Relaxed surfaces of PtVO4 (I41md)

Miller indices refer to the conventional cell with roughly a = 6.4 Å, c = 6.2 Å. A slab's termination, or an adsorbate's site, needn't be the most stable one. Unless it was free, the lattice is the bulk crystal's, which may come from another functional.

A (100) slab (64 O, 16 Pt and 16 V atoms), relaxed in r2SCAN:
96
Lattice="8.8314 0 0 -0.3527 8.8258 0 0 0 26.624" pbc="T T F"
O 3.107 3.232 7.201
O 7.346 7.645 7.201
O 1.139 1.186 7.308
O 5.379 5.599 7.308
V 2.151 2.238 8.195
V 6.39 6.651 8.195
O 3.586 0.904 8.389
O 7.317 1.308 8.429
O 5.607 2.952 8.43
Pt 7.597 3.312 8.436
O 0.761 3.621 8.389
O 7.826 5.317 8.389
O 2.725 5.721 8.429
O 1.015 7.365 8.43
Pt 3.005 7.725 8.436
O 5 8.034 8.389
Pt 4.22 4.393 8.475
Pt 8.459 8.806 8.475
V 5.456 1.082 8.773
V 0.864 5.495 8.773
O 1.06 1.105 9.736
O 3.101 3.228 9.664
O 5.299 5.518 9.736
O 7.34 7.641 9.664
O 5.481 1.109 10.525
O 0.889 5.522 10.525
O 7.539 3.252 10.612
O 2.947 7.665 10.612
V 1.04 1.087 11.58
V 5.279 5.5 11.58
O 7.927 0.882 11.668
O 2.941 1.317 11.694
O 1.197 2.993 11.694
Pt 3.172 3.301 11.656
O 5.156 3.545 11.668
O 3.335 5.294 11.668
O 7.18 5.73 11.694
O 5.437 7.406 11.694
Pt 7.411 7.714 11.656
O 0.563 7.958 11.668
V 6.549 2.222 11.797
Pt 8.649 4.408 11.798
V 1.957 6.635 11.797
Pt 4.057 8.821 11.798
O 5.505 1.136 13.039
O 7.555 3.268 12.997
O 0.913 5.549 13.039
O 2.963 7.681 12.997
O 1.089 1.136 13.585
O 3.139 3.268 13.627
O 5.329 5.549 13.585
O 7.378 7.681 13.627
V 2.134 2.222 14.827
Pt 4.233 4.408 14.826
V 6.373 6.635 14.827
Pt 8.473 8.821 14.826
O 7.356 1.317 14.93
O 5.613 2.993 14.93
O 2.764 5.73 14.93
O 1.021 7.406 14.93
O 3.512 0.882 14.956
V 5.456 1.087 15.044
Pt 7.587 3.301 14.968
O 0.74 3.545 14.956
O 7.751 5.294 14.956
V 0.864 5.5 15.044
Pt 2.995 7.714 14.968
O 4.979 7.958 14.956
O 3.123 3.252 16.012
O 7.363 7.665 16.012
O 1.065 1.109 16.099
O 5.305 5.522 16.099
O 5.476 1.105 16.888
O 0.883 5.518 16.888
O 7.516 3.228 16.96
O 2.924 7.641 16.96
V 1.04 1.082 17.851
V 5.279 5.495 17.851
Pt 8.636 4.393 18.149
Pt 4.044 8.806 18.149
O 8.002 0.904 18.235
O 2.902 1.308 18.195
O 1.191 2.952 18.194
Pt 3.182 3.312 18.188
O 5.176 3.621 18.235
O 3.41 5.317 18.235
O 7.141 5.721 18.195
O 5.431 7.365 18.194
Pt 7.421 7.725 18.188
O 0.584 8.034 18.235
V 6.567 2.238 18.429
V 1.975 6.651 18.429
O 5.555 1.186 19.316
O 0.963 5.599 19.316
O 7.522 3.232 19.423
O 2.93 7.645 19.423

A (310) slab (96 O, 24 Pt and 24 V atoms), relaxed in r2SCAN with the first 64 atoms held:
144
Lattice="10.5249 0 0 -3.5597 11.7095 0 0 0 27.2248" pbc="T T F"
O -0.057 1.553 11.308
O -1.837 7.408 11.308
O -0.989 4.565 11.353
O -2.769 10.42 11.353
Pt 7.189 0.586 11.492
V 6.295 3.532 11.492
Pt 5.409 6.441 11.492
V 4.515 9.387 11.492
O 3.024 2.587 11.631
O 1.244 8.441 11.631
O 2.147 5.421 11.676
O 0.367 11.276 11.676
O 7.821 2.446 11.874
O 7.002 5.297 11.889
O 6.041 8.301 11.874
O 5.222 11.152 11.889
V -0.006 0.019 12.499
Pt -0.89 2.928 12.499
V -1.786 5.874 12.499
Pt -2.67 8.783 12.499
O 1.758 0.507 13.109
O 0.885 3.536 13.124
O -0.021 6.361 13.109
O -0.894 9.391 13.124
O 5.724 3.31 13.322
O 3.944 9.164 13.322
O 6.572 0.467 13.367
O 4.792 6.322 13.367
Pt 2.445 2.342 13.506
V 1.551 5.288 13.506
Pt 0.665 8.197 13.506
V -0.229 11.143 13.506
O 8.805 4.343 13.645
O 7.025 10.198 13.645
O 9.708 1.322 13.69
O 7.928 7.177 13.69
O 4.038 1.199 13.903
O 3.077 4.202 13.888
O 2.258 7.054 13.903
O 1.297 10.057 13.888
V 5.775 1.775 14.513
Pt 4.891 4.684 14.513
V 3.995 7.63 14.513
Pt 3.111 10.539 14.513
O 7.54 2.263 15.123
O 6.666 5.292 15.138
O 5.76 8.118 15.123
O 4.887 11.147 15.138
O 0.98 5.066 15.336
O -0.8 10.921 15.336
O 1.828 2.223 15.381
O 0.048 8.078 15.381
V 9.112 1.19 15.52
Pt 8.226 4.098 15.52
V 7.332 7.045 15.52
Pt 6.446 9.953 15.52
O 5.841 0.245 15.659
O 4.964 3.079 15.704
O 4.061 6.099 15.659
O 3.184 8.933 15.704
O 0.113 0.104 15.902
O -0.706 2.955 15.917
O -1.667 5.959 15.902
O -2.486 8.81 15.917
O 8.165 1.066 7.349
O 6.386 6.921 7.349
O 7.402 3.697 7.383
O 5.622 9.552 7.383
V 7.939 2.41 8.36
V 6.16 8.265 8.36
Pt 6.697 5.24 8.51
Pt 4.917 11.095 8.51
O 9.641 2.867 8.815
O 7.861 8.722 8.815
O 0.016 0.185 8.86
O -1.763 6.04 8.86
Pt -0.27 4.745 9.318
Pt -2.049 10.6 9.318
O 3.814 2.88 9.353
O 2.955 5.577 9.368
O 2.034 8.734 9.353
O 1.175 11.432 9.368
O 7.739 0.893 9.627
V 0.513 1.755 9.645
O 5.959 6.748 9.627
V -1.267 7.61 9.645
O 1.28 3.508 9.706
O 6.894 3.614 9.689
O -0.499 9.362 9.706
O 5.114 9.469 9.689
O 2.092 0.75 9.772
O 0.312 6.605 9.772
V 3.074 4.123 10.254
V 1.294 9.978 10.254
Pt 3.876 1.181 10.515
Pt 2.097 7.036 10.515
O 4.739 4.604 11.096
O 2.959 10.459 11.096
O 5.623 1.766 11.173
O 3.843 7.621 11.173
Pt 1.925 0.605 16.529
V 1.031 3.487 16.534
Pt 0.145 6.46 16.529
V -0.749 9.341 16.534
O 8.508 0.984 17.332
O 3.632 1.238 17.318
O 2.756 3.993 17.267
O 6.728 6.839 17.332
O 1.852 7.092 17.318
O 0.976 9.848 17.267
V 4.402 2.991 17.374
O 7.535 4.004 17.389
V 2.622 8.846 17.374
O 5.755 9.859 17.389
O 1.064 2.011 17.639
O -0.716 7.866 17.639
Pt 5.189 -0.001 17.653
O 0.245 4.856 17.734
Pt 3.409 5.854 17.653
O -1.535 10.71 17.734
O 5.794 1.882 18.026
O 4.014 7.736 18.026
O 4.958 4.641 18.051
O 3.178 10.495 18.051
Pt 7.652 2.362 18.528
Pt 5.872 8.216 18.528
V 6.743 5.233 18.811
V 4.963 11.088 18.811
O 9.376 2.997 19.243
O 8.506 5.696 19.247
O 7.596 8.852 19.243
O 6.726 11.551 19.247
V -0.229 4.735 19.455
V -2.009 10.59 19.455
O 7.783 0.669 19.653
Pt 0.355 1.724 19.652
O 6.783 3.793 19.718
O 6.003 6.523 19.653
Pt -1.424 7.579 19.652
O 5.003 9.648 19.718
O 1.858 0.425 20.121
O 0.903 3.65 20.127
O 0.079 6.28 20.121
O -0.877 9.505 20.127
